Relaxed surfaces of Sr2CaAlO4F (Ima2)

Miller indices refer to the conventional cell with roughly a = 11.0 Å, b = 6.6 Å, c = 6.6 Å. A slab's termination, or an adsorbate's site, needn't be the most stable one. Unless it was free, the lattice is the bulk crystal's, which may come from another functional.

A (101) slab (8 Al, 8 Ca, 8 F, 32 O and 16 Sr atoms), relaxed in r2SCAN with the first 30 atoms held:
72
Lattice="7.2226 0 0 1.1475 11.773 0 0 0 26.7535" pbc="T T F"
Sr 6.647 0.926 11.472
Sr 3.609 6.812 11.472
O 0.608 3.023 11.727
O 4.793 8.91 11.727
Sr 3.057 1.577 12
Al 1.519 4.511 11.965
Sr 7.242 7.464 12
Al 5.704 10.397 11.965
O 3.272 4.301 12.19
O 7.457 10.187 12.19
Ca 5.592 4.17 12.386
Ca 2.554 10.056 12.386
F 0.98 0.418 13.382
O 5.404 1.771 13.371
O 0.634 5.169 13.361
F 5.165 6.305 13.382
O 2.366 7.657 13.371
O 4.819 11.055 13.361
Sr 0.418 2.72 14.307
Sr 4.603 8.607 14.307
O 2.814 2.47 14.563
O 6.999 8.356 14.563
Al 4.554 2.35 14.8
Sr 3.055 5.303 14.836
Al 1.517 8.237 14.8
Sr 7.24 11.19 14.836
O 5.398 3.9 15.025
O 2.361 9.787 15.025
Ca 6.636 5.867 15.222
Ca 3.599 11.753 15.222
F 6.47 10.392 7.906
O 6.816 5.533 8.057
O 3.63 11.437 8.09
Sr 4.565 0.846 8.387
Sr 1.483 6.908 8.502
O 4.013 6.731 8.85
O 7.05 1.053 8.938
Al 1.563 0.693 9.135
Al 5.768 6.458 9.111
Sr 4.486 9.477 9.15
O 2.482 2.276 9.33
Sr 7.347 3.554 9.3
O 6.689 7.965 9.507
Ca 7.772 10.2 9.651
Ca 3.607 4.26 9.77
F 2.146 8.632 10.305
F 5.112 2.692 10.422
O 1.622 5.449 10.46
O 5.779 11.392 10.516
O 5.609 5.462 10.603
O 2.611 11.546 10.69
O 4.697 6.88 15.999
O 0.484 1.181 16.118
O 4.507 1.318 16.247
O 1.532 7.158 16.192
F 0.926 4.2 16.325
F 5.012 10.114 16.425
Sr 2.428 2.495 17.16
Sr 6.568 8.325 17.269
O 7.697 10.606 17.36
Sr 5.961 3.325 17.474
O 3.604 4.597 17.524
Al 4.595 6.103 17.606
Al 0.299 0.313 17.669
Sr 2.736 9.213 17.663
O 6.345 5.761 17.798
O 2.067 0.04 17.953
Ca 5.804 11.754 18.032
Ca 1.686 6.093 18.157
O 6.42 1.282 18.636
O 3.721 7.247 18.56
F 0.971 8.048 18.93

A (010) slab (8 Al, 8 Ca, 8 F, 32 O and 16 Sr atoms), relaxed in r2SCAN:
72
Lattice="6.6186 0 0 0 10.999 0 0 0 29.6772" pbc="T T F"
Ca 1.943 2.75 8.025
Sr 0.769 8.249 8.773
O 1.26 0.95 8.926
O 1.26 4.55 8.926
O 5.574 6.595 9.046
O 5.574 9.904 9.046
F 3.423 2.75 9.595
F 3.155 8.249 9.815
Al 0.058 5.503 9.859
Al 0.058 10.996 9.859
Sr 3.441 5.599 10.063
Sr 3.441 10.899 10.063
O 0.981 6.723 10.777
O 0.981 9.775 10.777
O 5.817 1.065 10.948
O 5.817 4.435 10.948
Sr 1.04 2.75 10.978
Ca 5.354 8.249 10.954
Sr 4.443 2.75 12.004
Ca 2.105 8.249 12.013
O 2.383 1.142 12.23
O 2.383 4.357 12.23
O 4.197 6.665 12.202
O 4.197 9.833 12.202
F 6.585 8.249 13.079
Al 3.301 0.007 13.213
Sr 0.028 5.504 13.159
Al 3.301 5.493 13.213
Sr 0.028 10.994 13.159
F 0.035 2.75 13.279
O 2.316 6.634 14.116
O 2.316 9.865 14.116
O 4.264 1.148 14.166
O 4.264 4.351 14.166
Ca 2.182 2.75 14.337
Sr 4.358 8.249 14.277
Ca 5.492 2.75 15.341
Sr 1.048 8.249 15.4
O 0.954 1.148 15.512
O 0.954 4.351 15.512
O 5.625 6.634 15.562
O 5.625 9.865 15.562
F 3.345 2.75 16.398
Al 6.611 0.007 16.464
Sr 3.337 5.504 16.518
Al 6.611 5.493 16.464
Sr 3.337 10.994 16.518
F 3.275 8.249 16.598
O 5.692 1.142 17.447
O 5.692 4.357 17.447
O 0.888 6.665 17.475
O 0.888 9.833 17.475
Sr 1.134 2.75 17.673
Ca 5.414 8.249 17.665
O 2.508 1.065 18.729
Sr 4.35 2.75 18.699
O 2.508 4.435 18.729
Ca 2.045 8.249 18.723
O 4.291 6.723 18.9
O 4.291 9.775 18.9
Sr 0.131 5.599 19.614
Sr 0.131 10.899 19.614
Al 3.367 5.503 19.818
Al 3.367 10.996 19.818
F 6.465 8.249 19.863
F 0.113 2.75 20.082
O 2.265 6.595 20.631
O 2.265 9.904 20.631
O 4.57 0.95 20.751
O 4.57 4.55 20.751
Sr 4.079 8.249 20.904
Ca 5.252 2.75 21.652

A (101) slab (4 Al, 4 Ca, 4 F, 16 O and 8 Sr atoms), relaxed in r2SCAN with the first 13 atoms held:
36
Lattice="6.624 0 0 3.312 6.4184 0 0 0 26.4864" pbc="T T F"
Ca 5.483 3.469 11.194
O 7.528 2.201 12.179
F 3.39 4.068 12.19
O 5.633 5.939 12.169
Sr 7.71 4.625 13.115
O 5.72 0.221 13.371
Sr 3.312 1.734 13.644
Al 6.624 1.712 13.608
O 5.633 3.174 13.833
Ca 4.453 5.175 14.03
O 0.991 1.227 15.005
O 2.408 3.908 15.015
F 6.546 5.775 15.026
O 2.162 3.43 7.721
O 8.821 6.283 8.021
Al 3.035 4.814 8.137
Sr 6.66 4.771 8.209
Ca 4.403 1.703 8.539
O 4.323 4.289 9.161
O 2.567 0.452 9.28
F 6.426 2.487 9.317
Sr 2.112 2.793 10.236
O 7.598 4.953 10.5
Al 3.343 0.007 10.802
O 4.325 1.491 10.934
Sr 6.64 0.052 10.986
O 4.384 1.97 16.096
Sr 8.792 6.279 16.164
Al 3.383 3.375 16.406
Sr 6.733 3.508 16.62
O 4.379 4.817 16.559
Ca 2 0.436 16.908
O 2.392 2.743 17.708
F 6.523 1.291 17.943
O 7.106 5.941 17.876
Sr 4.269 1.549 18.719

A (110) slab (8 Al, 8 Ca, 8 F, 32 O and 16 Sr atoms), relaxed in r2SCAN with the first 30 atoms held:
72
Lattice="7.2226 0 0 -1.1574 11.766 0 0 0 26.7675" pbc="T T F"
Sr 2.609 4.873 11.42
Sr 5.642 10.756 11.42
O 0.214 4.694 11.73
O 3.246 10.577 11.73
Sr 4.161 1.518 11.908
Al 5.696 4.497 11.908
Sr -0.029 7.401 11.908
Al 1.506 10.38 11.908
O 1.814 0.145 12.086
O 4.847 6.028 12.086
Sr 0.571 2.201 12.396
Sr 3.603 8.084 12.396
O 5.673 3.444 13.343
O 1.483 9.327 13.343
F 6.238 0.494 13.393
O 2.641 3.442 13.374
F 2.048 6.377 13.393
O 5.673 9.325 13.374
Ca 0.576 4.721 14.304
Ca 3.609 10.604 14.304
O 3.546 0.817 14.483
O -0.644 6.7 14.483
Al 2.661 2.338 14.745
Sr 4.158 5.243 14.745
Al 5.693 8.221 14.745
Sr -0.032 11.126 14.745
O 0.908 2.177 15.008
O 3.941 8.06 15.008
Ca 5.811 2.022 15.186
Ca 1.621 7.905 15.186
F 0.981 10.893 7.9
O 5.823 2.357 8.021
O 1.727 8.099 8.025
Ca -0.239 9.111 8.505
Ca 3.809 3.067 8.65
O 2.433 5.12 8.8
O 5.27 11.039 8.822
Al 5.743 0.911 9.027
Al 1.553 6.696 9.017
Sr 2.969 9.898 9.032
Sr 0.017 3.869 9.202
O -0.258 6.476 9.258
O 3.973 0.849 9.438
Ca 1.638 0.404 9.595
Ca 4.653 6.333 9.658
F 5.084 8.478 10.241
F 2.041 2.644 10.251
O 4.886 3.991 10.415
O 6.682 1.373 10.486
O 0.637 9.79 10.495
O 2.357 7.141 10.572
O 1.742 5.51 16.009
O 4.876 11.563 15.954
O -0.624 8.811 16.145
O 3.51 2.843 16.222
F 6.324 4.156 16.235
F 2.161 10.052 16.233
Sr 3.809 0.461 17.097
Sr -0.429 6.432 17.123
O 4.333 5.996 17.241
Sr 1.077 2.919 17.384
O 1.348 0.269 17.472
Al 2.569 5.935 17.535
Al 6.769 0.163 17.556
Sr 4.163 8.651 17.559
O 6.014 1.774 17.789
O 1.873 7.564 17.757
Sr 4.561 3.784 18.177
Sr 0.217 9.566 18.292
O 2.311 4.556 18.594
O 5.138 10.602 18.552
F 6.055 7.767 18.922

A (211) slab (6 Al, 6 Ca, 6 F, 24 O and 12 Sr atoms), relaxed in r2SCAN with the first 22 atoms held:
54
Lattice="7.2226 0 0 -0.0049 9.3639 0 0 0 26.1785" pbc="T T F"
Al 2.663 2.336 11.307
F 6.238 4.732 11.348
Al 2.661 7.018 11.307
F 6.306 9.304 11.265
O 0.908 7.049 11.613
Ca 5.811 7.034 11.849
O 3.546 5.649 12.02
O 3.572 8.345 12.019
Sr 4.761 0.805 13.086
O 2.64 2.368 13.086
O 6.831 2.386 13.112
Ca 4.766 3.966 13.077
Sr 1.126 4.649 13.112
Sr 1.123 9.331 13.112
O 6.004 5.65 14.112
O 5.999 8.347 14.085
Sr 3.762 7.024 14.255
O 1.366 7.069 14.611
F 3.274 4.624 14.83
F 3.205 0.052 14.913
Al 6.851 2.338 14.872
Al 6.848 7.02 14.872
O 4.011 1.514 7.912
F 2.294 4.316 7.891
Al 5.602 2.115 8.015
O 6.914 1.054 8.417
Ca 1.922 2.208 8.408
O 6.061 3.694 8.486
Sr 0.514 5.394 9.284
Sr 4.145 4.942 9.503
O 2.596 7.106 9.534
Sr 4.245 8.962 9.521
O 5.907 7.092 9.556
Ca 0.533 8.559 9.663
O 1.864 0.949 10.494
O 1.734 3.629 10.53
Sr 6.787 2.38 10.725
O 4.391 2.42 11.019
O 5.105 2.371 15.23
Ca 2.744 2.389 15.361
O 0.474 0.943 15.615
O 0.652 3.606 15.585
Ca 1.772 8.584 16.489
O 6.847 7.13 16.634
O 3.6 7.089 16.698
Sr 5.241 9.03 16.658
Sr 5.282 5.058 16.758
Sr 1.742 5.43 16.836
O 2.776 1.003 17.581
O 3.358 3.689 17.668
Sr 0.545 2.284 17.88
Al 3.989 2.141 18.028
O 5.551 1.555 18.306
F 7.166 4.52 18.272
